Relaxed surfaces of Mn5Co3 (Im-3m)

Miller indices refer to the conventional cell with roughly a = 5.8 Å. A slab's termination, or an adsorbate's site, needn't be the most stable one. Unless it was free, the lattice is the bulk crystal's, which may come from another functional.

A (110) slab (9 Co and 15 Mn atoms, net moment 44.3 μB), relaxed in r2SCAN with the first 8 atoms held:
24
Lattice="5.021 0 0 -1.6737 4.7339 0 0 0 24.5291" pbc="T T F"
Mn 0.837 1.183 11.24
Co 3.347 1.183 11.24
Co 0 3.55 11.24
Mn 2.511 3.55 11.24
Co 0 0 13.289
Mn 2.511 0 13.289
Mn -0.837 2.367 13.289
Mn 1.674 2.367 13.289
Mn 0.872 1.234 7.124
Mn 2.475 3.5 7.124
Co 3.342 1.187 7.171
Co 0.005 3.547 7.171
Mn 0 0 9.167
Mn 2.511 0 9.187
Mn -0.837 2.367 9.187
Co 1.674 2.367 9.198
Co 3.333 1.193 15.334
Co 0.014 3.54 15.334
Mn 0.82 1.16 15.379
Mn 2.527 3.574 15.379
Mn 2.511 0 17.303
Mn -0.837 2.367 17.303
Co 1.674 2.367 17.444
Mn 0 0 17.523

A (411) slab (24 Co and 40 Mn atoms, net moment 118.7 μB), relaxed in r2SCAN with the first 24 atoms held:
64
Lattice="8.1993 0 0 -4.0996 8.6967 0 0 0 24.5291" pbc="T T F"
Mn 2.05 1.449 10.556
Mn 6.149 1.449 10.556
Mn 0 5.798 10.556
Co 4.1 5.798 10.556
Mn 0 3.382 11.24
Mn 4.1 3.382 11.24
Co -2.05 7.73 11.24
Co 2.05 7.73 11.24
Mn 0 0.966 11.923
Co 4.1 0.966 11.923
Mn -2.05 5.315 11.923
Mn 2.05 5.315 11.923
Co 2.05 2.899 12.606
Co 6.149 2.899 12.606
Mn 0 7.247 12.606
Mn 4.1 7.247 12.606
Mn 2.05 0.483 13.289
Mn 6.149 0.483 13.289
Co 0 4.831 13.289
Mn 4.1 4.831 13.289
Mn 0 2.416 13.973
Mn 4.1 2.416 13.973
Co -2.05 6.764 13.973
Co 2.05 6.764 13.973
Mn 4.1 0.489 7.072
Mn 0 0.65 7.15
Co -1.899 5.165 7.232
Co 1.899 5.165 7.232
Mn 4.1 6.814 7.616
Mn 1.959 2.515 7.773
Mn 6.24 2.515 7.773
Co 0 6.683 7.807
Co 2.072 0.016 8.436
Co 6.127 0.016 8.436
Mn 0 4.291 8.523
Mn 4.1 4.417 8.496
Co 0 1.936 9.204
Mn 4.1 1.953 9.159
Mn -2.114 6.333 9.232
Mn 2.114 6.333 9.232
Mn 4.1 8.2 9.807
Co 2.063 3.877 9.86
Co 6.136 3.877 9.86
Mn 0 8.22 9.856
Co 0 0.007 14.639
Mn -2.035 4.34 14.665
Mn 2.035 4.34 14.665
Mn 0 8.684 14.692
Mn 0 6.252 15.236
Co 2.056 1.907 15.383
Co 6.144 1.907 15.383
Mn 4.1 6.336 15.416
Co 4.1 3.814 16.014
Mn 0 3.877 16.09
Mn -2.136 8.168 16.073
Mn 2.136 8.168 16.073
Mn 0 1.365 16.699
Co -1.889 5.775 16.677
Co 1.889 5.775 16.677
Mn 4.1 1.388 16.781
Co 0 7.43 17.231
Mn 2.182 3.323 17.4
Mn 6.018 3.323 17.4
Mn 4.1 5.502 17.833

A (100) slab (12 Co and 20 Mn atoms, net moment 58.9 μB), relaxed in r2SCAN with the first 16 atoms held:
32
Lattice="5.7978 0 0 0 5.7978 0 0 0 24.4261" pbc="T T F"
Mn 0 0 10.039
Co 2.899 0 10.039
Co 0 2.899 10.039
Co 2.899 2.899 10.039
Mn 1.449 1.449 11.488
Mn 4.348 1.449 11.488
Mn 1.449 4.348 11.488
Mn 4.348 4.348 11.488
Co 0 0 12.938
Co 2.899 0 12.938
Co 0 2.899 12.938
Mn 2.899 2.899 12.938
Mn 1.449 1.449 14.387
Mn 4.348 1.449 14.387
Mn 1.449 4.348 14.387
Mn 4.348 4.348 14.387
Mn 2.899 2.899 6.963
Co 2.899 0 7.18
Co 0 2.899 7.18
Co 0 0 7.275
Mn 1.474 1.474 8.561
Mn 4.324 1.474 8.561
Mn 1.474 4.324 8.561
Mn 4.324 4.324 8.561
Mn 0 0 15.855
Co 2.899 0 15.891
Co 0 2.899 15.891
Co 2.899 2.899 15.858
Mn 1.495 1.495 17.322
Mn 4.303 1.495 17.322
Mn 1.495 4.303 17.322
Mn 4.303 4.303 17.322

A (431) slab (27 Co and 45 Mn atoms, net moment 134.9 μB), relaxed in r2SCAN with the first 28 atoms held:
72
Lattice="5.021 0 0 1.6737 17.0682 0 0 0 24.5133" pbc="T T F"
Co 1.674 4.267 10.551
Mn 4.184 4.267 10.551
Mn 2.511 12.801 10.551
Co 5.021 12.801 10.551
Mn 2.511 1.969 11.12
Mn 5.021 1.969 11.12
Co 3.347 10.504 11.12
Mn 5.858 10.504 11.12
Co 1.674 8.206 11.688
Mn 4.184 8.206 11.688
Mn 2.511 16.74 11.688
Co 5.021 16.74 11.688
Mn 2.511 5.908 12.257
Co 5.021 5.908 12.257
Mn 3.347 14.442 12.257
Mn 5.858 14.442 12.257
Mn 0.837 3.611 12.825
Co 3.347 3.611 12.825
Co 1.674 12.145 12.825
Mn 4.184 12.145 12.825
Co 1.674 1.313 13.394
Mn 4.184 1.313 13.394
Mn 2.511 9.847 13.394
Mn 5.021 9.847 13.394
Mn 0.837 7.549 13.962
Co 3.347 7.549 13.962
Co 1.674 16.083 13.962
Mn 4.184 16.083 13.962
Mn 2.347 1.141 7.215
Co 4.838 1.066 7.222
Mn 4.946 15.794 7.574
Mn 4.161 7.319 7.71
Co 1.621 7.271 7.827
Mn 2.443 15.83 7.775
Mn 2.442 4.857 8.225
Co 3.322 13.465 8.233
Co 4.968 4.959 8.286
Mn 5.838 13.506 8.355
Co 3.369 2.65 8.834
Mn 1.67 11.138 8.764
Mn 0.83 2.662 8.874
Mn 4.181 11.132 8.896
Mn 4.108 0.319 9.392
Co 1.62 0.358 9.42
Co 5.077 8.855 9.393
Mn 2.537 8.882 9.478
Mn 4.18 15.118 9.931
Mn 0.832 6.558 9.995
Mn 3.342 6.551 9.96
Co 1.669 15.112 9.99
Mn 4.194 5.26 14.533
Co 5.031 13.779 14.505
Mn 1.688 5.256 14.556
Mn 2.52 13.759 14.584
Mn 5.9 11.521 15.046
Mn 2.544 2.939 15.094
Co 5.043 2.952 15.092
Co 3.361 11.46 15.106
Mn 0.833 0.666 15.609
Co 1.681 9.223 15.641
Mn 4.18 9.187 15.724
Mn 3.328 0.617 15.752
Co 5.025 6.887 16.206
Mn 2.556 6.966 16.241
Mn 5.919 15.341 16.183
Co 3.408 15.395 16.286
Mn 4.35 13.039 16.707
Mn 0.823 4.564 16.838
Co 3.375 4.582 16.772
Mn 1.891 13.004 16.884
Co 1.768 2.32 17.291
Mn 4.274 2.38 17.354

A (210) slab (24 Co and 40 Mn atoms, net moment 120.3 μB), relaxed in r2SCAN with the first 28 atoms held:
64
Lattice="5.7978 0 0 0 12.9642 0 0 0 24.6514" pbc="T T F"
Co 0 0 10.381
Co 2.899 0 10.381
Co 0 6.482 10.381
Mn 2.899 6.482 10.381
Mn 1.449 4.537 11.029
Mn 4.348 4.537 11.029
Mn 1.449 11.02 11.029
Mn 4.348 11.02 11.029
Mn 0 2.593 11.677
Co 2.899 2.593 11.677
Co 0 9.075 11.677
Co 2.899 9.075 11.677
Mn 1.449 0.648 12.326
Mn 4.348 0.648 12.326
Mn 1.449 7.13 12.326
Mn 4.348 7.13 12.326
Co 0 5.186 12.974
Co 2.899 5.186 12.974
Co 0 11.668 12.974
Mn 2.899 11.668 12.974
Mn 1.449 3.241 13.622
Mn 4.348 3.241 13.622
Mn 1.449 9.723 13.622
Mn 4.348 9.723 13.622
Co 0 1.296 14.27
Co 2.899 1.296 14.27
Mn 0 7.779 14.27
Co 2.899 7.779 14.27
Mn 1.436 3.43 7.18
Mn 4.361 3.43 7.18
Mn 2.899 1.361 7.635
Co 0 1.361 7.711
Co 0 7.959 7.863
Co 2.899 8.115 7.871
Mn 1.418 5.915 8.389
Mn 4.38 5.915 8.389
Mn 1.472 12.354 8.484
Mn 4.326 12.354 8.484
Mn 0 10.337 9.004
Co 0 3.949 9.074
Co 2.899 3.97 9.055
Co 2.899 10.293 9.068
Mn 1.473 1.96 9.674
Mn 4.325 1.96 9.674
Mn 1.425 8.428 9.794
Mn 4.373 8.428 9.794
Mn 1.455 5.804 14.92
Mn 4.343 5.804 14.92
Mn 1.412 12.339 14.901
Mn 4.386 12.339 14.901
Co 0 10.353 15.52
Co 0 3.819 15.59
Mn 2.899 3.824 15.591
Co 2.899 10.471 15.625
Mn 1.41 1.793 16.244
Mn 4.388 1.793 16.244
Mn 1.513 8.419 16.256
Mn 4.284 8.419 16.256
Co 0 6.402 16.826
Co 2.899 6.431 16.832
Co 2.899 12.61 16.771
Mn 0 12.516 17.032
Mn 1.369 4.521 17.515
Mn 4.429 4.521 17.515

A (321) slab (21 Co and 35 Mn atoms, net moment 104.5 μB), relaxed in r2SCAN with the first 24 atoms held:
56
Lattice="5.021 0 0 -1.6737 12.5246 0 0 0 24.3519" pbc="T T F"
Co 1.674 4.92 10.239
Mn 4.184 4.92 10.239
Mn 0.837 11.183 10.239
Co 3.347 11.183 10.239
Mn 0 2.684 11.014
Mn 2.511 2.684 11.014
Mn -0.837 8.946 11.014
Co 1.674 8.946 11.014
Mn 0.837 0.447 11.789
Co 3.347 0.447 11.789
Co 0 6.71 11.789
Mn 2.511 6.71 11.789
Mn 0.837 4.473 12.563
Co 3.347 4.473 12.563
Mn 0 10.735 12.563
Mn 2.511 10.735 12.563
Co 1.674 2.237 13.338
Mn 4.184 2.237 13.338
Mn 0.837 8.499 13.338
Co 3.347 8.499 13.338
Co 0 0 14.113
Mn 2.511 0 14.113
Mn -0.837 6.262 14.113
Mn 1.674 6.262 14.113
Mn -0.858 7.704 7.134
Co -0.17 1.392 7.217
Mn 2.361 1.479 7.207
Co 1.623 7.652 7.25
Mn 1.606 11.621 7.806
Mn 2.446 5.289 7.873
Co -0.051 5.4 7.923
Mn -0.891 11.629 7.952
Co 3.371 3.143 8.679
Mn 0.834 3.153 8.712
Co 0.037 9.395 8.658
Mn 2.519 9.429 8.74
Mn 4.116 0.863 9.441
Mn 3.336 7.145 9.44
Co 1.621 0.899 9.464
Mn 0.827 7.156 9.473
Co 0.023 4.036 14.887
Mn 2.542 4.019 14.891
Mn -0.826 10.267 14.946
Co 1.684 10.279 14.864
Mn 0.832 1.802 15.604
Mn 2.557 8.081 15.61
Co 0.015 8.029 15.676
Mn 3.329 1.768 15.753
Co 3.371 5.837 16.405
Mn 2.57 11.991 16.389
Mn 0.844 5.837 16.504
Co 0.058 12.053 16.489
Co 1.761 3.608 17.129
Mn 1.005 9.742 17.125
Mn 4.273 3.688 17.183
Mn 3.568 9.735 17.303
